Relaxed surfaces of MgSc2NbNO5 (P1)

Miller indices refer to the conventional cell with roughly a = 5.6 Å, b = 5.6 Å, c = 5.6 Å, alpha = 56.2°, beta = 56.2°, gamma = 56.2°. A slab's termination, or an adsorbate's site, needn't be the most stable one. Unless it was free, the lattice is the bulk crystal's, which may come from another functional.

A (110) slab (3 Mg, 3 N, 3 Nb, 15 O and 6 Sc atoms), relaxed in r2SCAN with the first 10 atoms held:
30
Lattice="5.306 0 0 -0.0726 5.7007 0 0 0 24.8404" pbc="T T F"
O 4.337 1.282 11.244
O 3.389 4.129 11.274
Nb 2.558 0.538 11.648
Sc 5.224 3.335 11.571
N 1.589 1.973 12.263
O 1.002 4.896 12.345
Mg 5.267 0.747 13.214
Sc 2.588 3.621 13.156
O 3.31 5.661 13.476
O 4.478 2.818 13.597
O 1.523 4.548 7.267
O 0.778 1.723 7.516
Sc 2.483 0.69 7.844
Nb 0.084 3.62 7.952
N 4.162 5.049 8.343
O 3.698 2.276 8.456
Sc 5.16 0.965 9.326
Mg 2.734 3.838 9.44
O 1.828 0.305 9.716
O 0.776 3.235 9.674
O 1.626 3.752 14.925
O 0.751 0.901 15.017
Sc 2.626 0.18 15.46
Nb 5.155 3.065 15.544
N 4.184 4.519 16.132
O 3.666 1.77 16.2
Mg 2.46 3.374 16.832
Sc 0.123 0.461 16.9
O 0.747 2.431 17.169
O 1.713 5.24 17.212

A (011) slab (3 Mg, 3 N, 3 Nb, 15 O and 6 Sc atoms), relaxed in r2SCAN with the first 10 atoms held:
30
Lattice="5.2987 0 0 -0.1626 5.6216 0 0 0 24.9971" pbc="T T F"
O 3.355 0.97 11.302
O 4.44 3.734 11.424
Mg 2.511 4.498 11.731
Sc -0.021 1.735 11.751
O 1.009 0.115 12.599
O 1.492 2.954 12.567
Sc 2.593 1.464 13.373
Nb 5.055 4.273 13.379
O 4.443 2.303 13.692
N 3.436 5.083 13.695
O 0.716 3.312 7.631
O 1.809 0.515 7.705
Sc 2.4 4.234 7.938
Mg 0.024 1.428 8.001
O 4.079 5.442 8.577
O 3.58 2.595 8.705
Sc 5.162 3.938 9.396
Nb 2.485 1.117 9.453
N 0.879 1.874 9.938
O 1.77 4.704 9.871
O 0.63 4.144 15.229
O 1.766 1.322 15.285
Mg 5.106 1.995 15.579
Sc 2.615 4.811 15.612
O 4.202 0.43 16.501
O 3.6 3.221 16.543
Nb 2.306 1.732 17.089
Sc -0.027 4.522 17.134
O 1.669 5.503 17.541
N 0.887 2.653 17.641

A (112) slab (4 Mg, 4 N, 4 Nb, 20 O and 8 Sc atoms), relaxed in r2SCAN with the first 18 atoms held:
40
Lattice="5.306 0 0 0.0232 7.6146 0 0 0 26.1813" pbc="T T F"
O 0.801 0.638 11.148
O 4.597 4.325 11.166
Sc 0.037 6.388 11.509
Nb 5.282 2.508 11.569
Mg 2.685 0.965 11.91
Sc 2.707 4.833 11.928
O 1.755 2.974 12.276
O 3.508 6.751 12.275
N 4.313 2.016 13.051
O 1.121 5.748 13.13
O 1.896 0.759 14.006
O 3.429 4.687 13.988
Sc 2.642 2.822 14.349
Nb 2.605 6.557 14.409
Mg 5.314 5.014 14.75
Sc 0.006 1.267 14.768
O 0.807 3.185 15.115
O 4.383 7.023 15.116
O 1.221 5.462 7.555
O 3.538 4.178 8.35
O 2.135 0.428 8.379
Nb 2.577 5.949 8.655
Sc 2.686 2.428 8.817
Mg 0.047 4.63 9.012
Sc 0.28 0.624 9.175
O 0.797 2.687 9.265
O 4.508 6.584 9.355
N 1.697 5.583 10.234
O 3.827 1.705 10.282
O 3.701 2.055 15.869
N 1.632 6.117 15.902
O 4.292 4.816 16.481
O 0.624 1.181 17.146
Sc 5.186 6.674 17.128
Nb 5.013 3.134 17.337
Mg 2.667 1.204 17.478
Sc 2.663 5.078 17.66
O 3.415 6.961 17.999
O 0.807 4.571 18.161
N 3.527 3.009 18.325

A (121) slab (4 Mg, 4 N, 4 Nb, 20 O and 8 Sc atoms), relaxed in r2SCAN with the first 18 atoms held:
40
Lattice="5.2505 0 0 -0.0759 7.8372 0 0 0 25.9655" pbc="T T F"
O 4.394 7.254 11.043
N 0.636 3.405 11.132
Sc 5.213 1.261 11.408
Nb -0.018 5.107 11.356
Mg 2.558 6.84 11.8
Sc 2.57 2.911 11.857
O 3.44 4.799 12.147
O 1.811 0.887 12.216
O 0.93 5.796 12.938
O 4.142 1.937 13.027
O 1.852 3.084 13.831
N 3.269 7.071 13.921
Nb 2.69 0.937 14.144
Sc 2.595 4.928 14.197
Mg 0.016 2.669 14.589
Sc -0.048 6.578 14.646
O 0.898 0.629 14.936
O 4.444 4.554 15.005
O 4.025 2.337 7.566
O 1.769 3.552 8.311
N 3.045 7.497 8.291
Nb 2.724 1.559 8.539
Sc 2.538 5.331 8.732
Mg -0.014 3.105 8.957
Sc 4.963 7.203 9.116
O 0.747 1.136 9.318
O 4.406 5.065 9.339
O 3.538 2.056 10.214
O 1.416 6.089 10.223
O 3.649 1.671 15.691
O 1.514 5.64 15.759
O 4.476 6.786 16.669
N 0.71 2.844 16.824
Sc 0.289 0.72 16.913
Nb 0.052 4.682 17.059
Sc 2.64 2.506 17.282
Mg 2.595 6.333 17.396
O 2.074 0.554 17.711
O 3.542 4.316 17.717
O 1.049 5.419 18.362

A (111) slab (12 Mg, 12 N, 12 Nb, 60 O and 24 Sc atoms), relaxed in r2SCAN with the first 56 atoms held:
120
Lattice="10.5009 0 0 5.2652 9.2136 0 0 0 29.9857" pbc="T T F"
O 1.811 0.229 12.238
O 7.062 0.229 12.238
O 4.142 1.556 12.248
O 9.392 1.556 12.248
O 1.852 2.955 12.194
O 7.103 2.955 12.194
O 4.444 4.836 12.238
O 9.695 4.836 12.238
O 6.774 6.163 12.248
O 12.025 6.163 12.248
O 4.485 7.562 12.194
O 9.736 7.562 12.194
Mg 5.266 3.084 13.048
Mg 10.517 3.084 13.048
Mg 7.899 7.691 13.048
Mg 13.149 7.691 13.048
Nb 2.69 1.436 13.743
Nb 7.941 1.436 13.743
Nb 5.323 6.043 13.743
Nb 10.573 6.043 13.743
O 6.148 1.67 14.559
O 11.399 1.67 14.559
O 3.639 2.942 14.585
O 8.889 2.942 14.585
N 5.977 4.552 14.595
N 11.228 4.552 14.595
O 8.781 6.277 14.559
O 14.031 6.277 14.559
O 6.271 7.549 14.585
O 11.522 7.549 14.585
N 8.61 9.159 14.595
N 13.86 9.159 14.595
Sc 2.661 4.598 15.472
Sc 7.911 4.598 15.472
Sc 5.293 9.205 15.472
Sc 10.544 9.205 15.472
Sc 5.304 3.013 16.113
Sc 10.554 3.013 16.113
Sc 7.936 7.62 16.113
Sc 13.187 7.62 16.113
O 4.561 1.324 16.938
O 9.811 1.324 16.938
O 7.194 5.931 16.938
O 12.444 5.931 16.938
O 1.902 3.205 16.982
O 7.153 3.205 16.982
O 4.232 4.531 16.992
O 9.483 4.531 16.992
O 4.535 7.811 16.982
O 9.785 7.811 16.982
O 6.865 9.138 16.992
O 12.115 9.138 16.992
Mg 2.724 1.453 17.792
Mg 7.975 1.453 17.792
Mg 5.357 6.059 17.792
Mg 10.607 6.059 17.792
O 10.35 2.228 7.393
O 7.084 8.327 7.533
O 14.191 8.278 7.584
Mg 10.602 0.194 7.748
Nb 10.463 2.939 9.072
Nb 5.211 3.135 9.103
Nb 13.273 7.763 9.1
Nb 7.762 7.833 9.173
N 8.573 6.193 9.688
N 11.217 1.422 9.811
N 5.925 1.669 9.756
O 3.507 3.176 9.819
O 8.727 3.161 9.85
O 11.405 4.521 9.779
N 13.891 6.153 9.765
O 11.395 7.842 9.75
O 3.548 0.023 9.915
O 6.136 4.518 9.888
O 6.082 7.826 10.023
O 14.014 9.171 10.113
Sc 10.44 6.217 10.595
Sc 2.538 1.599 10.785
Sc 7.813 1.636 10.798
Sc 5.164 6.204 10.782
Sc 7.9 4.692 11.209
Sc 13.042 4.686 11.209
Sc 10.473 9.189 11.251
Sc 10.452 0.031 11.356
Nb 2.722 4.446 18.44
Nb 5.406 8.955 18.444
Nb 10.698 9.042 18.444
Nb 8.014 4.423 18.483
O 3.638 0.104 19.288
O 1.097 1.277 19.306
O 6.35 1.364 19.301
O 6.23 4.646 19.304
O 11.421 4.62 19.289
O 8.878 0 19.36
N 3.388 2.988 19.361
O 3.671 5.943 19.377
O 8.904 5.933 19.383
N 6.142 7.53 19.355
N 11.304 7.578 19.41
N 8.67 2.991 19.456
Sc 10.696 2.771 20.263
Sc 5.226 2.955 20.254
Sc 8.116 7.746 20.258
Sc 8.071 1.303 20.71
Sc 5.259 6 20.68
Sc 10.623 6.076 20.71
Sc 13.216 7.544 20.695
Sc 2.751 1.441 20.921
O 4.616 1.55 21.588
O 9.771 1.556 21.613
O 12.163 2.95 21.642
O 4.747 4.368 21.634
O 7.269 8.958 21.63
O 12.321 6.044 21.687
O 4.456 7.439 21.728
O 9.541 7.39 21.671
O 12.467 9.085 21.74
Mg 2.827 4.437 21.892
Mg 10.575 9.01 21.923
Mg 5.397 9.082 21.924
